Relaxed crystal structures

LiFeSe4O10 (Pnc2), relaxed in r2SCAN+U:
{"group": "Pnc2", "cell": {"a": 5.993, "b": 6.807, "c": 10.335}, "sites": [["Li", "2a", 0, 0, 0], ["Fe", "2b", 0.5, 0, 0.1228], ["Se", "4c", 0.2212, 0.1306, 0.7227], ["Se", "4c", 0.2767, 0.6355, 0.9125], ["O", "2a", 0, 0, 0.6325], ["O", "2b", 0.5, 0, 0.4939], ["O", "4c", 0.0873, 0.2019, 0.854], ["O", "4c", 0.2212, 0.1637, 0.1281], ["O", "4c", 0.3136, 0.6506, 0.4917], ["O", "4c", 0.398, 0.6844, 0.7685]]}

LiFe5O8 (R3m), relaxed in r2SCAN+U:
{"group": "R3m", "cell": {"a": 5.939, "c": 28.88}, "sites": [["Li", "3a", 0, 0, 0], ["Li", "3a", 0, 0, 0.1902], ["Fe", "3a", 0, 0, 0.5042], ["Fe", "3a", 0, 0, 0.3108], ["Fe", "3a", 0, 0, 0.6903], ["Fe", "3a", 0, 0, 0.8133], ["Fe", "9b", 0.5001, 0.4999, 0.252], ["Fe", "9b", 0.4964, 0.5036, 0.7499], ["O", "3a", 0, 0, 0.1197], ["O", "3a", 0, 0, 0.3786], ["O", "3a", 0, 0, 0.6251], ["O", "3a", 0, 0, 0.8789], ["O", "9b", 0.8378, 0.1622, 0.0459], ["O", "9b", 0.1605, 0.8395, 0.9566], ["O", "9b", 0.8482, 0.1518, 0.5455], ["O", "9b", 0.1577, 0.8423, 0.4581]]}

FeO(SeO4) (P4/n), relaxed in r2SCAN+U:
{"group": "P4/n", "origin": 2, "cell": {"a": 6.489, "c": 3.774}, "sites": [["Fe", "2c", 0.25, 0.25, 0.2845], ["Se", "2b", 0.25, 0.75, 0.5], ["O", "2c", 0.25, 0.25, 0.7789], ["O", "8g", 0.3238, 0.5514, 0.2588]]}

LiFe5O8 (Imma), relaxed in r2SCAN+U:
{"group": "Imma", "cell": {"a": 5.909, "b": 11.923, "c": 8.306}, "sites": [["Li", "4a", 0, 0, 0], ["Fe", "4e", 0, 0.25, 0.9768], ["Fe", "8g", 0.25, 0.1213, 0.25], ["Fe", "8h", 0, 0.1191, 0.6153], ["O", "4e", 0, 0.25, 0.2324], ["O", "4e", 0, 0.25, 0.7465], ["O", "8h", 0, 0.0116, 0.257], ["O", "16j", 0.2381, 0.1296, 0.0101]]}
